Relaxed structures from a DFT study of these cases:
- an O vacancy with 2 N in place of 2 O beside it near the interface of amorphous Al2O3 on amorphous InGa3Zn2O8
- an O vacancy near the interface of amorphous Al2O3 on amorphous InGa3Zn2O8

They can include metastable forms and reference structures, such as a clean host or a free molecule. Learned potentials proposed many of the starting structures, and made any amorphous part.

A periodic cell (Al52Ga30In10N2O155Zn20, charge +4), relaxed in r2SCAN:
269
Lattice="11 0 0 0 11 0 0 0 25.3497" pbc="T T T"
O 7.899 9.41 0.207
Ga 8.37 3.883 0.262
O 0.314 9.932 0.295
In 2.542 3.9 0.44
Zn 7.51 0.334 0.655
Zn 3.656 0.666 0.663
O 5.623 7.185 0.651
Ga 5.563 5.228 0.944
Ga 9.611 9.122 0.919
Ga 3.481 7.337 0.978
O 8.992 5.457 1.11
O 5.837 3.2 1.207
O 3.709 5.466 1.162
In 0.02 6.208 1.224
O 1.559 7.735 1.196
O 3.036 2.276 1.661
O 8.994 2.821 1.665
Zn 10.927 2.902 1.686
O 3.307 10.105 1.717
O 0.411 1.028 1.774
Zn 1.464 9.674 1.915
O 6.258 0.341 2.167
O 8.984 10.558 2.167
O 0.832 4.472 2.288
O 9.861 7.799 2.291
Ga 5.987 2.076 2.612
Zn 8.316 6.405 2.695
O 6.015 5.477 2.782
O 3.971 7.805 2.754
Ga 10.318 0.399 3.112
O 7.257 7.988 3.053
Zn 8.606 3.669 3.292
Ga 5.643 7.244 3.318
Ga 2.771 1.975 3.424
Ga 3.864 9.876 3.431
In 7.279 9.995 3.435
O 0.346 9.818 3.583
O 4.594 2.526 3.85
Zn 4.703 4.573 3.837
O 0.853 6.695 3.873
O 7.198 2.421 3.989
Ga 10.637 8.078 3.955
O 2.838 0.324 4.14
Ga 1.217 4.796 4.059
Zn 2.716 7.117 4.157
O 9.96 1.769 4.322
O 8.671 5.251 4.281
O 5.412 9.788 4.419
O 1.704 2.918 4.557
O 3.057 5.218 4.66
O 2.919 8.855 4.946
O 5.253 7.167 5.149
Zn 1.571 10.275 5.087
O 8.457 10.647 5.078
Ga 8.256 1.498 5.212
Ga 5.407 2.46 5.545
O 5.785 4.263 5.605
O 9.971 8.013 5.647
Zn 10.63 2.879 5.843
O 0.447 4.65 5.801
Ga 4.57 8.757 5.878
In 7.678 5.028 6.12
O 6.607 1.267 6.312
Zn 4.648 5.86 6.384
O 8.706 2.859 6.489
In 2.356 3.808 6.479
Zn 10.629 6.274 6.511
O 3.935 2.348 6.705
O 0.509 10.257 6.665
In 8.957 9.511 6.756
O 4.354 10.345 6.94
O 6.933 9.155 7.274
Ga 6.107 10.776 7.3
O 9.046 5.754 7.442
Zn 1.519 0.596 7.531
O 0.831 2.409 7.497
O 1.196 6.958 7.457
O 4.066 7.863 7.612
O 3.541 4.986 7.735
O 6.199 5.904 7.662
Ga 0.706 8.661 7.694
In 7.82 2.169 8.329
O 8.669 0.245 8.422
Ga 4.24 1.84 8.429
O 9.993 8.772 8.439
Ga 3.61 9.535 8.495
Zn 2.699 6.557 8.678
In 6.027 7.703 8.723
O 5.894 0.991 8.768
O 2.937 0.644 8.851
Ga 5.276 4.719 8.89
O 1.848 9.354 8.924
O 6.976 3.883 9.121
Zn 8.665 4.98 9.109
Ga 0.255 2.639 9.265
O 9.493 3.129 9.565
O 5.049 9.346 9.636
O 4.346 3.192 9.659
O 1.47 3.895 9.918
O 4.674 6.172 9.934
Ga 9.357 7.907 9.889
O 0.004 0.94 10.143
O 7.597 7.524 10.059
Ga 9.358 10.978 10.106
Zn 1.663 10.91 10.254
O 9.774 6.162 10.409
Zn 5.483 10.974 10.374
O 1.863 6.81 10.593
Ga 2.982 3.303 10.885
O 9.728 9.421 11.077
O 7.997 0.87 11.231
In 0.513 5.351 11.201
O 2.7 9.781 11.36
O 2.367 1.698 11.55
Zn 7.91 6.229 11.559
In 9.091 2.676 11.662
Ga 4.429 6.163 11.745
Ga 2.064 8.181 11.806
O 5.14 0.608 12.087
O 10.951 3.477 12.146
O 8.166 4.44 12.243
O 3.683 4.455 12.191
O 6.112 6.618 12.36
Zn 3.358 0.136 12.54
Ga 6.829 0.572 12.733
Ga 0.909 1.614 12.739
O 3.493 7.42 12.781
Ga 9.842 9.023 12.917
O 8.558 7.692 13.012
O 10.069 1.219 13.11
O 0.577 8.294 13.065
O 0.478 5.658 13.348
Ga 6.775 7.988 13.371
O 1.682 0.073 13.551
N 7.102 2.323 13.641
O 7.005 9.938 13.635
N 6.263 3.2 13.94
Zn 4.293 3.735 13.884
Al 0.148 4.045 13.933
Al 7.937 4.23 13.953
O 1.373 2.774 14.069
Al 0.594 7.063 14.359
Al 3.774 7.525 14.534
O 9.698 9.944 14.598
O 9.515 3.789 14.661
Ga 9.84 0.856 14.895
O 4.238 5.726 14.925
O 7.528 5.702 14.856
O 5.72 7.684 14.89
O 3.456 9.318 14.976
Al 2.093 10.53 15.135
O 2.129 6.921 15.202
Al 7.495 10.036 15.346
O 10.289 7.312 15.543
O 3.273 3.556 15.584
Al 5.882 5.981 15.624
Al 2.494 5.25 15.706
Al 1.632 2.558 15.825
O 0.838 4.396 15.812
O 8.219 0.545 15.865
O 2.489 1.009 16.017
Al 8.641 6.652 15.999
O 10.77 1.916 16.143
O 8.21 8.549 16.128
O 0.836 9.706 16.079
Al 10.167 9.01 16.168
O 6 9.863 16.332
Al 9.887 3.593 16.464
Al 4.303 9.49 16.529
O 5.777 4.49 16.727
O 8.145 2.913 17.02
O 9.086 5.187 16.953
Al 4.219 3.771 17.076
O 7.013 6.578 17.107
O 4.528 7.802 17.149
Al 6.477 8.291 17.061
Al 7.996 1.241 17.533
Al 7.42 4.462 17.45
O 2.993 5.239 17.507
O 3.174 10.253 17.548
O 1.789 2.681 17.73
O 4.446 2.254 17.822
Al 1.462 9.665 17.788
Al 2.904 1.083 17.908
O 1.712 7.964 18.149
O 10.41 9.136 18.088
O 10.505 3.516 18.213
Al 3.226 7.052 18.153
O 6.61 0.597 18.374
O 9.507 0.811 18.398
Al 0.077 1.799 18.422
Al 1.347 4.332 18.412
O 1.141 0.272 18.495
O 0.374 5.78 18.467
O 7.068 8.6 18.659
Al 9.684 5.127 18.923
Al 0.035 7.468 18.927
O 9.258 6.935 19.002
O 7.695 4.913 19.122
Al 7.513 6.896 19.105
Al 5.316 1.6 19.287
Al 9.621 10.294 19.35
O 3.56 0.942 19.648
O 4.832 9.367 19.649
Al 6.517 10.068 19.65
O 3.678 6.765 19.784
O 0.65 1.946 20.145
O 2.059 4.286 20.079
O 6.203 2.938 20.165
O 6.154 6.488 20.163
O 8.178 10.284 20.298
Al 1.176 0.208 20.432
O 2.247 9.762 20.527
Al 6.308 4.719 20.608
O 9.993 4.807 20.636
O 0.411 7.507 20.645
O 5.83 0.505 20.687
Al 5.082 7.88 20.674
O 10.658 10.341 20.728
Al 3.922 10.489 20.69
Al 3.118 5.522 20.881
Al 1.442 3.031 21.243
O 4.541 4.6 21.385
O 6.472 8.8 21.44
Al 6.788 1.797 21.57
Al 0.229 5.868 21.573
Al 1.893 8.212 21.553
O 8.466 2.421 21.939
O 3.75 8.262 21.878
O 1.976 6.282 21.971
Al 7.826 9.727 21.958
Al 9.076 4.262 22.111
O 7.389 4.926 22.052
O 1.175 0.493 22.215
O 2.834 2.497 22.247
O 0.511 3.978 22.378
O 4.041 10.962 22.486
Al 10.804 10.261 22.581
Al 4.284 3.415 22.682
O 9.292 9.115 22.731
O 7.237 0.219 22.844
O 9.933 6.033 22.793
O 5.788 2.512 22.865
Al 2.629 0.871 23.047
O 0.987 8.903 23.029
O 5.171 6.452 23.291
Al 8.778 1.691 23.548
Al 6.728 5.799 23.455
Al 9.391 7.509 23.549
Al 4.335 7.938 23.493
Al 5.526 10.851 23.505
O 10.147 0.579 23.877
O 9.386 3.639 23.941
O 7.716 7.163 24.02
Al 0.155 3.981 24.079
O 5.535 9.169 24.084
O 4.15 3.514 24.437
O 3.002 8.03 24.629
O 2.207 0.565 24.689
Al 5.806 2.625 24.773
O 6.735 4.613 24.826
Al 1.178 8.43 24.784
O 5.248 0.881 24.91
O 7.642 1.99 24.898
O 1.015 5.202 24.976
O 10.405 7.737 24.979
O 0.642 2.632 25.108
Al 6.697 8.226 25.054
Al 0.519 0.782 25.254

A periodic cell (Al52Ga30In10N2O155Zn20, charge +4), relaxed in r2SCAN:
269
Lattice="11 0 0 0 11 0 0 0 25.3497" pbc="T T T"
Ga 8.395 3.88 0.22
O 7.889 9.402 0.222
O 0.305 9.933 0.293
In 2.542 3.906 0.422
Zn 7.503 0.334 0.685
Zn 3.652 0.678 0.652
O 5.657 7.192 0.727
Ga 5.568 5.22 0.941
Ga 9.604 9.12 0.926
Ga 3.462 7.334 0.989
O 8.978 5.449 1.141
O 5.817 3.183 1.201
O 3.714 5.468 1.164
In 0.003 6.205 1.229
O 1.546 7.735 1.208
O 8.982 2.812 1.643
O 3.019 2.285 1.652
Zn 10.918 2.909 1.657
O 3.305 10.133 1.733
O 0.401 1.033 1.756
Zn 1.464 9.687 1.902
O 6.241 0.324 2.193
O 8.964 10.557 2.182
O 0.81 4.473 2.298
O 9.852 7.805 2.312
Ga 5.976 2.071 2.608
Zn 8.316 6.413 2.714
O 6.012 5.451 2.788
O 3.956 7.827 2.759
Ga 10.31 0.411 3.091
O 7.254 7.981 3.13
Zn 8.587 3.684 3.252
Ga 5.63 7.223 3.278
Ga 2.756 1.979 3.411
Ga 3.86 9.891 3.443
In 7.266 9.989 3.467
O 0.339 9.83 3.571
O 4.58 2.524 3.842
Zn 4.687 4.567 3.836
O 0.85 6.697 3.897
O 7.188 2.426 3.982
Ga 10.646 8.089 3.966
Ga 1.203 4.793 4.062
O 2.842 0.339 4.155
Zn 2.717 7.113 4.166
O 9.946 1.762 4.317
O 8.672 5.237 4.291
O 5.389 9.829 4.486
O 1.687 2.908 4.554
O 3.044 5.205 4.662
O 2.885 8.864 4.961
O 5.198 7.156 5.116
Zn 1.546 10.308 5.068
O 8.436 10.647 5.114
Ga 8.245 1.501 5.197
Ga 5.385 2.452 5.535
O 5.774 4.247 5.617
O 10.035 8.046 5.689
Zn 10.613 2.865 5.835
O 0.441 4.638 5.806
Ga 4.534 8.742 5.868
In 7.691 4.984 6.126
O 6.585 1.261 6.307
Zn 4.644 5.844 6.376
O 8.684 2.843 6.496
In 2.339 3.778 6.475
Zn 10.642 6.265 6.514
O 0.484 10.289 6.647
O 3.909 2.295 6.689
In 8.995 9.552 6.799
O 4.291 10.334 7.03
Ga 6.072 10.758 7.246
O 6.961 9.177 7.31
O 9.067 5.731 7.444
O 1.237 6.956 7.444
Zn 1.558 0.587 7.519
O 0.755 2.378 7.479
O 6.224 5.891 7.634
O 4.121 7.792 7.583
Ga 0.716 8.656 7.608
O 3.537 4.951 7.73
In 7.832 2.132 8.342
Ga 4.24 1.798 8.413
O 10.046 8.74 8.448
O 8.785 0.258 8.496
Ga 3.669 9.353 8.525
Zn 2.683 6.475 8.691
In 6.105 7.672 8.72
O 5.888 0.935 8.76
O 1.89 9.45 8.781
Ga 5.334 4.719 8.874
O 2.734 0.977 9.004
O 7.024 3.875 9.104
Zn 8.722 4.941 9.11
Ga 0.24 2.583 9.261
O 9.486 3.063 9.609
O 4.449 3.183 9.609
O 5.068 9.261 9.69
O 1.428 3.882 9.864
O 4.701 6.161 9.919
Ga 9.411 7.873 9.898
O 7.649 7.504 10.064
Zn 1.617 10.809 10.188
Ga 9.377 10.985 10.214
O 0.063 0.972 10.381
O 9.789 6.113 10.432
Zn 5.55 10.918 10.371
O 1.826 6.84 10.563
Ga 3.001 3.333 10.682
O 9.782 9.393 11.093
In 0.543 5.326 11.219
O 7.965 0.825 11.261
O 2.685 9.761 11.309
Zn 7.928 6.198 11.584
In 9.008 2.68 11.72
Ga 4.449 6.172 11.745
Ga 2.066 8.161 11.837
O 2.572 1.961 11.86
O 3.516 4.545 12.034
O 5.165 0.511 12.095
O 10.916 3.45 12.162
O 8.028 4.394 12.312
O 6.122 6.622 12.348
Zn 3.347 0.115 12.495
Ga 0.812 1.589 12.63
Ga 6.838 0.48 12.784
O 3.518 7.438 12.775
Ga 9.862 8.97 12.934
O 8.585 7.644 12.997
O 10.003 1.207 13.122
O 0.599 8.26 13.088
O 0.443 5.637 13.338
Ga 6.809 7.926 13.421
O 1.629 0.064 13.469
Zn 3.125 3.342 13.455
N 7.113 2.178 13.742
O 7.043 9.869 13.665
Al 0.115 4.049 13.982
Al 7.88 4.198 14.038
O 1.318 2.718 14.052
Al 0.608 7.017 14.389
N 6.459 2.886 14.537
Al 3.771 7.529 14.548
O 9.712 9.903 14.587
O 9.486 3.769 14.69
O 7.513 5.74 14.826
Ga 9.866 0.798 14.904
O 5.742 7.702 14.928
O 3.446 9.351 14.939
O 4.245 5.796 14.99
Al 2.051 10.53 15.074
O 2.143 6.917 15.182
O 3.374 3.468 15.398
Al 7.497 9.999 15.38
Al 5.871 5.963 15.643
O 10.287 7.283 15.556
O 0.959 4.39 15.736
Al 2.661 5.253 15.763
O 8.273 0.483 15.907
O 2.446 1.02 15.944
Al 1.596 2.584 15.862
Al 8.623 6.639 16.01
O 10.756 1.924 16.114
Al 4.934 3.011 16.12
O 8.206 8.513 16.135
O 0.812 9.732 16.064
Al 10.159 8.983 16.176
O 5.993 9.883 16.337
Al 9.79 3.522 16.505
Al 4.287 9.528 16.502
O 5.849 4.408 16.632
O 9.043 5.155 16.941
O 8.086 2.868 17.044
O 6.965 6.554 17.125
Al 6.408 8.273 17.062
O 4.504 7.865 17.158
O 4.617 1.978 17.468
Al 7.402 4.457 17.483
O 2.835 5.427 17.517
O 3.148 10.281 17.51
Al 8.067 1.194 17.561
O 1.801 2.701 17.727
Al 2.938 1.103 17.827
Al 1.441 9.706 17.773
Al 3.183 7.09 18.137
O 10.383 9.144 18.074
O 10.435 3.485 18.203
O 1.673 8.019 18.166
O 6.695 0.546 18.389
O 9.557 0.821 18.441
Al 1.528 4.443 18.363
O 1.153 0.299 18.512
Al 0.117 1.845 18.477
O 0.355 5.753 18.499
O 7.056 8.595 18.644
Al 9.706 5.094 18.946
Al 0.032 7.459 18.921
O 9.254 6.918 18.989
O 7.678 4.921 19.142
Al 7.509 6.899 19.098
Al 5.368 1.592 19.151
Al 9.642 10.284 19.355
O 3.641 1.04 19.539
O 4.838 9.424 19.638
Al 6.542 10.062 19.649
O 3.666 6.837 19.78
O 6.167 2.97 20.074
O 2.102 4.319 20.075
O 0.677 1.963 20.186
O 6.144 6.525 20.165
O 8.2 10.252 20.306
Al 1.168 0.221 20.456
O 2.303 9.836 20.547
Al 6.285 4.757 20.575
O 0.422 7.527 20.635
Al 5.053 7.921 20.643
Al 3.968 10.601 20.646
O 5.849 0.541 20.663
O 9.982 4.779 20.664
O 10.675 10.322 20.734
Al 3.137 5.57 20.87
Al 1.473 3.084 21.234
O 4.551 4.637 21.396
O 6.447 8.824 21.439
Al 6.739 1.892 21.483
Al 1.914 8.231 21.542
Al 0.239 5.878 21.571
O 3.758 8.248 21.893
O 8.421 2.401 21.954
O 7.358 4.921 22.041
O 1.986 6.309 21.966
Al 7.835 9.689 21.952
Al 9.047 4.262 22.135
O 1.162 0.484 22.244
O 2.848 2.489 22.226
O 0.573 4.029 22.387
O 4.062 10.99 22.469
Al 10.81 10.239 22.585
Al 4.277 3.43 22.672
O 9.296 9.097 22.73
O 5.779 2.515 22.839
O 9.94 6.076 22.765
O 7.277 0.168 22.89
Al 2.63 0.872 23.043
O 0.996 8.894 23.033
O 5.155 6.434 23.397
Al 8.619 1.45 23.475
Al 6.719 5.786 23.46
Al 4.324 7.929 23.504
Al 5.528 10.836 23.505
Al 9.387 7.506 23.557
O 10.108 0.531 23.863
O 9.383 3.776 23.933
O 7.71 7.154 24.024
Al 0.147 4.004 24.067
O 5.526 9.159 24.097
O 4.148 3.506 24.428
O 2.999 8.039 24.65
O 2.202 0.572 24.687
Al 5.809 2.626 24.763
O 6.73 4.593 24.828
Al 1.171 8.425 24.786
O 5.253 0.878 24.903
O 7.643 1.972 24.88
O 1.018 5.208 24.991
O 10.394 7.735 24.994
O 0.615 2.633 25.083
Al 6.691 8.213 25.064
Al 0.499 0.786 25.227

A periodic cell (Al52Ga30In10N2O155Zn20, charge +4), relaxed in r2SCAN:
269
Lattice="11 0 0 0 11 0 0 0 25.3497" pbc="T T T"
Ga 8.401 3.88 0.219
O 7.895 9.406 0.221
O 0.309 9.936 0.295
In 2.545 3.909 0.428
Zn 7.514 0.338 0.687
Zn 3.656 0.678 0.651
O 5.661 7.194 0.728
Ga 5.572 5.222 0.94
Ga 9.608 9.122 0.926
Ga 3.465 7.336 0.99
O 8.984 5.449 1.14
O 5.819 3.184 1.201
O 3.718 5.471 1.168
In 0.008 6.208 1.231
O 1.55 7.739 1.211
O 8.992 2.81 1.64
O 3.02 2.283 1.652
Zn 10.926 2.909 1.659
O 3.304 10.141 1.742
O 0.408 1.033 1.76
Zn 1.464 9.69 1.906
O 6.242 0.318 2.188
O 8.967 10.559 2.18
O 0.817 4.475 2.295
O 9.852 7.805 2.31
Ga 5.976 2.066 2.603
Zn 8.318 6.41 2.711
O 6.018 5.448 2.785
O 3.962 7.83 2.757
Ga 10.312 0.41 3.092
O 7.256 7.979 3.126
Zn 8.591 3.679 3.248
Ga 5.634 7.219 3.276
Ga 2.752 1.967 3.407
Ga 3.857 9.893 3.452
In 7.266 9.986 3.466
O 0.336 9.827 3.575
O 4.578 2.512 3.836
Zn 4.686 4.558 3.823
O 0.847 6.694 3.895
O 7.192 2.421 3.97
Ga 10.64 8.086 3.967
Ga 1.206 4.791 4.062
Zn 2.715 7.108 4.148
O 2.83 0.333 4.169
O 9.945 1.761 4.315
O 8.676 5.232 4.285
O 1.688 2.906 4.546
O 5.389 9.827 4.493
O 3.047 5.204 4.653
O 2.883 8.854 4.955
O 5.206 7.145 5.113
Zn 1.538 10.288 5.081
O 8.44 10.64 5.109
Ga 8.242 1.494 5.19
Ga 5.381 2.443 5.529
O 5.771 4.237 5.601
O 10.018 8.032 5.684
Zn 10.603 2.869 5.83
O 0.442 4.635 5.804
Ga 4.529 8.723 5.862
In 7.687 4.977 6.113
O 6.582 1.248 6.286
Zn 4.633 5.824 6.362
O 8.674 2.84 6.489
In 2.337 3.75 6.468
Zn 10.641 6.262 6.506
O 3.915 2.277 6.688
O 0.465 10.258 6.659
In 9.001 9.545 6.8
O 4.282 10.312 7.033
Ga 6.066 10.742 7.213
O 6.96 9.163 7.302
O 0.759 2.362 7.45
O 9.058 5.736 7.434
Zn 1.548 0.558 7.523
O 1.226 6.944 7.466
O 6.215 5.86 7.626
O 4.113 7.763 7.565
O 3.532 4.925 7.719
Ga 0.704 8.64 7.65
In 7.83 2.114 8.335
Ga 4.241 1.78 8.414
O 8.793 0.24 8.454
O 10.025 8.709 8.474
Ga 3.668 9.312 8.518
O 5.89 0.91 8.736
Zn 2.682 6.438 8.693
In 6.108 7.645 8.698
O 1.894 9.47 8.78
Ga 5.328 4.696 8.871
O 2.705 1.017 9.004
O 7.024 3.856 9.11
Zn 8.705 4.939 9.089
Ga 0.263 2.574 9.232
O 9.509 3.071 9.561
O 4.453 3.165 9.612
O 5.063 9.208 9.684
O 1.435 3.876 9.86
O 4.671 6.136 9.907
Ga 9.374 7.832 9.919
O 7.623 7.422 10.064
Zn 1.646 10.832 10.206
Ga 9.392 10.953 10.171
O 0.056 0.959 10.341
Zn 5.584 10.863 10.332
O 9.741 6.063 10.489
O 1.793 6.847 10.552
Ga 3.002 3.314 10.684
O 9.737 9.368 11.091
O 7.992 0.843 11.195
In 0.548 5.319 11.223
O 2.687 9.76 11.319
In 9.06 2.659 11.643
Zn 7.917 6.102 11.627
Ga 4.447 6.154 11.737
Ga 2.051 8.162 11.831
O 2.573 1.95 11.868
O 5.194 0.466 12.028
O 3.5 4.537 12.037
O 10.918 3.456 12.159
O 6.127 6.582 12.343
O 7.901 4.201 12.374
Zn 3.392 0.107 12.503
Ga 0.835 1.579 12.659
Ga 6.863 0.564 12.759
O 3.512 7.429 12.752
Ga 9.829 8.954 12.932
O 8.568 7.604 13.007
O 10.01 1.218 13.116
O 0.578 8.256 13.072
O 0.383 5.638 13.341
Ga 6.785 7.952 13.375
O 1.66 0.068 13.48
Zn 3.127 3.347 13.475
O 7.066 9.886 13.609
Al 0.083 4.045 13.987
O 1.31 2.733 14.059
Al 7.813 4.171 14.108
N 6.202 1.7 14.247
Al 0.578 7.022 14.381
Al 3.76 7.535 14.522
O 9.719 9.907 14.57
N 6.32 2.851 14.676
O 9.439 3.726 14.684
Ga 9.862 0.8 14.898
O 7.459 5.713 14.864
O 5.718 7.727 14.879
O 3.438 9.347 14.938
O 4.231 5.815 15.009
Al 2.058 10.543 15.093
O 2.121 6.924 15.155
Al 7.473 10.023 15.335
O 3.342 3.499 15.425
O 10.266 7.294 15.558
O 0.917 4.404 15.736
Al 5.835 6.037 15.701
Al 2.632 5.274 15.76
O 8.273 0.488 15.897
Al 1.578 2.605 15.874
O 2.426 1.041 15.965
Al 8.604 6.652 16.015
O 10.743 1.932 16.114
O 8.202 8.553 16.128
O 0.804 9.743 16.066
Al 4.913 3.115 16.185
Al 10.146 8.999 16.173
O 5.997 9.899 16.335
Al 9.765 3.52 16.511
Al 4.296 9.524 16.489
O 5.804 4.512 16.744
O 9.028 5.158 16.932
O 8.04 2.875 17.03
O 6.995 6.622 17.139
Al 6.461 8.341 17.107
O 4.543 7.869 17.168
O 4.599 2.028 17.493
Al 7.396 4.467 17.507
O 2.842 5.45 17.514
O 3.15 10.282 17.494
Al 8.052 1.196 17.551
O 1.776 2.729 17.741
Al 2.934 1.112 17.827
Al 1.436 9.711 17.774
Al 3.207 7.108 18.143
O 10.39 9.146 18.08
O 10.363 3.467 18.216
O 1.685 8.021 18.162
O 6.683 0.56 18.396
O 9.546 0.816 18.43
Al 1.574 4.463 18.384
O 1.156 0.311 18.511
Al 0.101 1.856 18.484
O 0.365 5.735 18.504
O 7.106 8.635 18.685
Al 0.047 7.453 18.918
Al 9.713 5.084 18.957
O 9.275 6.916 18.992
Al 7.531 6.918 19.109
Al 5.359 1.612 19.155
O 7.689 4.94 19.157
Al 9.638 10.287 19.358
O 3.635 1.042 19.541
O 4.852 9.436 19.641
Al 6.551 10.095 19.677
O 3.68 6.845 19.786
O 6.169 2.99 20.076
O 2.129 4.328 20.091
O 0.677 1.974 20.189
O 6.16 6.548 20.171
O 8.208 10.299 20.335
Al 1.173 0.229 20.451
O 2.307 9.839 20.544
Al 6.293 4.776 20.58
O 0.437 7.524 20.633
Al 3.968 10.607 20.648
O 5.846 0.565 20.674
O 9.995 4.782 20.675
Al 5.066 7.938 20.651
O 10.684 10.324 20.731
Al 3.152 5.587 20.888
Al 1.484 3.088 21.239
O 4.564 4.653 21.409
Al 6.743 1.914 21.482
Al 1.92 8.239 21.544
O 6.452 8.851 21.45
Al 0.25 5.882 21.581
O 3.766 8.259 21.896
O 8.425 2.411 21.958
O 7.366 4.933 22.046
O 1.996 6.322 21.979
Al 7.845 9.706 21.969
Al 9.052 4.27 22.14
O 1.169 0.492 22.239
O 2.86 2.492 22.228
O 0.594 4.039 22.393
O 4.066 10.992 22.472
Al 10.818 10.247 22.582
Al 4.284 3.439 22.677
O 9.307 9.103 22.734
O 5.786 2.527 22.844
O 9.948 6.081 22.771
O 7.282 0.175 22.908
Al 2.636 0.876 23.043
O 1.003 8.903 23.034
O 5.161 6.446 23.4
Al 8.623 1.459 23.478
Al 6.724 5.793 23.465
Al 4.328 7.939 23.508
Al 5.533 10.841 23.507
Al 9.393 7.511 23.56
O 10.115 0.538 23.862
O 9.392 3.778 23.934
O 7.715 7.161 24.026
Al 0.156 4.007 24.07
O 5.528 9.166 24.105
O 4.152 3.516 24.433
O 2.206 0.572 24.687
O 3.002 8.045 24.652
Al 5.813 2.631 24.765
O 6.735 4.598 24.83
Al 1.175 8.431 24.788
O 5.253 0.885 24.902
O 7.648 1.979 24.884
O 1.024 5.212 24.995
O 10.401 7.738 24.996
O 0.622 2.635 25.086
Al 6.694 8.218 25.067
Al 0.504 0.788 25.228
